Relaxed crystal structures

Sr16ZrSn15O48 (I4/m), relaxed in HSE06:
{"group": "I4/m", "cell": {"a": 11.352, "c": 16.417}, "sites": [["Sr", "16i", 0, 0.25, 0.3748], ["Sr", "16i", 0.0002, 0.2513, 0.1253], ["Zr", "2a", 0, 0, 0], ["Sn", "2b", 0, 0, 0.5], ["Sn", "4c", 0, 0.5, 0], ["Sn", "4d", 0, 0.5, 0.25], ["Sn", "4e", 0, 0, 0.2501], ["Sn", "8f", 0.25, 0.25, 0.25], ["Sn", "8h", 0.2506, 0.2509, 0], ["O", "4e", 0, 0, 0.126], ["O", "4e", 0, 0, 0.3749], ["O", "8g", 0, 0.5, 0.1251], ["O", "8h", 0.0987, 0.6511, 0], ["O", "8h", 0.1021, 0.1511, 0], ["O", "8h", 0.1514, 0.402, 0], ["O", "8h", 0.349, 0.5984, 0], ["O", "16i", 0.0991, 0.3493, 0.2501], ["O", "16i", 0.0991, 0.8489, 0.2497], ["O", "16i", 0.2493, 0.7505, 0.3749]]}

Sr15CdSn16O48 (I-42m), relaxed in HSE06:
{"group": "I-42m", "cell": {"a": 11.392, "c": 16.187}, "sites": [["Sr", "2a", 0, 0, 0], ["Sr", "4c", 0, 0.5, 0], ["Sr", "4d", 0, 0.5, 0.25], ["Sr", "4e", 0, 0, 0.2478], ["Sr", "8i", 0.2493, 0.2493, 0.007], ["Sr", "8i", 0.2495, 0.2495, 0.7586], ["Cd", "2b", 0, 0, 0.5], ["Sn", "16j", 0.0004, 0.2503, 0.1255], ["Sn", "16j", 0.0007, 0.2486, 0.3766], ["O", "8f", 0.2743, 0, 0], ["O", "8g", 0.2811, 0, 0.5], ["O", "8i", 0.0992, 0.0992, 0.6013], ["O", "8i", 0.1051, 0.1051, 0.1129], ["O", "8i", 0.1457, 0.1457, 0.8863], ["O", "8i", 0.1511, 0.1511, 0.3845], ["O", "16j", 0.0035, 0.2229, 0.7487], ["O", "16j", 0.1048, 0.3948, 0.861], ["O", "16j", 0.1477, 0.3511, 0.6364]]}

Sr15MgSn16O48 (I-42m), relaxed in HSE06:
{"group": "I-42m", "cell": {"a": 11.38, "c": 16.146}, "sites": [["Sr", "2a", 0, 0, 0], ["Sr", "4c", 0, 0.5, 0], ["Sr", "4d", 0, 0.5, 0.25], ["Sr", "4e", 0, 0, 0.245], ["Sr", "8i", 0.2487, 0.2487, 0.0068], ["Sr", "8i", 0.2498, 0.2498, 0.7598], ["Mg", "2b", 0, 0, 0.5], ["Sn", "16j", 0.0001, 0.2468, 0.3776], ["Sn", "16j", 0.0005, 0.2508, 0.1258], ["O", "8f", 0.2743, 0, 0], ["O", "8g", 0.2842, 0, 0.5], ["O", "8i", 0.0953, 0.0953, 0.5929], ["O", "8i", 0.1052, 0.1052, 0.1133], ["O", "8i", 0.1449, 0.1449, 0.8864], ["O", "8i", 0.1517, 0.1517, 0.3854], ["O", "16j", 0.0048, 0.2212, 0.7478], ["O", "16j", 0.1055, 0.3945, 0.3603], ["O", "16j", 0.148, 0.35, 0.6368]]}

Sr15CaSn16O48 (I-42m), relaxed in HSE06:
{"group": "I-42m", "cell": {"a": 11.392, "c": 16.211}, "sites": [["Sr", "2a", 0, 0, 0], ["Sr", "4c", 0, 0.5, 0], ["Sr", "4d", 0, 0.5, 0.25], ["Sr", "4e", 0, 0, 0.2496], ["Sr", "8i", 0.2499, 0.2499, 0.0073], ["Sr", "8i", 0.2496, 0.2496, 0.2585], ["Ca", "2b", 0, 0, 0.5], ["Sn", "16j", 0.0002, 0.2492, 0.6241], ["Sn", "16j", 0, 0.2501, 0.1253], ["O", "8f", 0.2745, 0, 0], ["O", "8g", 0.2784, 0, 0.5], ["O", "8i", 0.1019, 0.1019, 0.6052], ["O", "8i", 0.1048, 0.1048, 0.1125], ["O", "8i", 0.1468, 0.1468, 0.8861], ["O", "8i", 0.1478, 0.1478, 0.3863], ["O", "16j", 0.0019, 0.2238, 0.7492], ["O", "16j", 0.1052, 0.3947, 0.3612], ["O", "16j", 0.1476, 0.3521, 0.6364]]}

Sr16HfSn15O48 (I4/m), relaxed in HSE06:
{"group": "I4/m", "cell": {"a": 11.349, "c": 16.414}, "sites": [["Sr", "16i", 0, 0.2499, 0.3748], ["Sr", "16i", 0.0003, 0.2512, 0.1253], ["Hf", "2a", 0, 0, 0], ["Sn", "2b", 0, 0, 0.5], ["Sn", "4c", 0, 0.5, 0], ["Sn", "4d", 0, 0.5, 0.25], ["Sn", "4e", 0, 0, 0.2499], ["Sn", "8f", 0.25, 0.25, 0.25], ["Sn", "8h", 0.2504, 0.2507, 0], ["O", "4e", 0, 0, 0.1256], ["O", "4e", 0, 0, 0.3749], ["O", "8g", 0, 0.5, 0.1251], ["O", "8h", 0.0987, 0.6511, 0], ["O", "8h", 0.1018, 0.1506, 0], ["O", "8h", 0.1513, 0.4018, 0], ["O", "8h", 0.349, 0.5986, 0], ["O", "16i", 0.0991, 0.3492, 0.2501], ["O", "16i", 0.0991, 0.8489, 0.2496], ["O", "16i", 0.2493, 0.7504, 0.3749]]}

Sr15ZnSn16O48 (I-42m), relaxed in HSE06:
{"group": "I-42m", "cell": {"a": 11.381, "c": 16.138}, "sites": [["Sr", "2a", 0, 0, 0], ["Sr", "4c", 0, 0.5, 0], ["Sr", "4d", 0, 0.5, 0.25], ["Sr", "4e", 0, 0, 0.2443], ["Sr", "8i", 0.2483, 0.2483, 0.0067], ["Sr", "8i", 0.2492, 0.2492, 0.7594], ["Zn", "2b", 0, 0, 0.5], ["Sn", "16j", 0.0009, 0.2466, 0.3779], ["Sn", "16j", 0.0007, 0.2509, 0.1259], ["O", "8f", 0.2741, 0, 0], ["O", "8g", 0.2847, 0, 0.5], ["O", "8i", 0.0942, 0.0942, 0.5921], ["O", "8i", 0.1055, 0.1055, 0.1133], ["O", "8i", 0.1443, 0.1443, 0.8863], ["O", "8i", 0.1534, 0.1534, 0.3844], ["O", "16j", 0.0051, 0.2211, 0.7476], ["O", "16j", 0.1051, 0.3946, 0.8604], ["O", "16j", 0.1479, 0.3495, 0.6366]]}

Sr16TiSn15O48 (I4/m), relaxed in HSE06:
{"group": "I4/m", "cell": {"a": 11.315, "c": 16.361}, "sites": [["Sr", "16i", 0.001, 0.2469, 0.1232], ["Sr", "16i", 0.0007, 0.7496, 0.3747], ["Ti", "2a", 0, 0, 0], ["Sn", "2b", 0, 0, 0.5], ["Sn", "4c", 0, 0.5, 0], ["Sn", "4d", 0, 0.5, 0.25], ["Sn", "4e", 0, 0, 0.2486], ["Sn", "8f", 0.25, 0.25, 0.25], ["Sn", "8h", 0.2488, 0.75, 0], ["O", "4e", 0, 0, 0.1211], ["O", "4e", 0, 0, 0.3744], ["O", "8g", 0, 0.5, 0.1249], ["O", "8h", 0.0985, 0.6508, 0], ["O", "8h", 0.102, 0.1409, 0], ["O", "8h", 0.1497, 0.3985, 0], ["O", "8h", 0.3484, 0.5987, 0], ["O", "16i", 0.0985, 0.3482, 0.2493], ["O", "16i", 0.0987, 0.849, 0.2486], ["O", "16i", 0.2499, 0.2501, 0.3751]]}
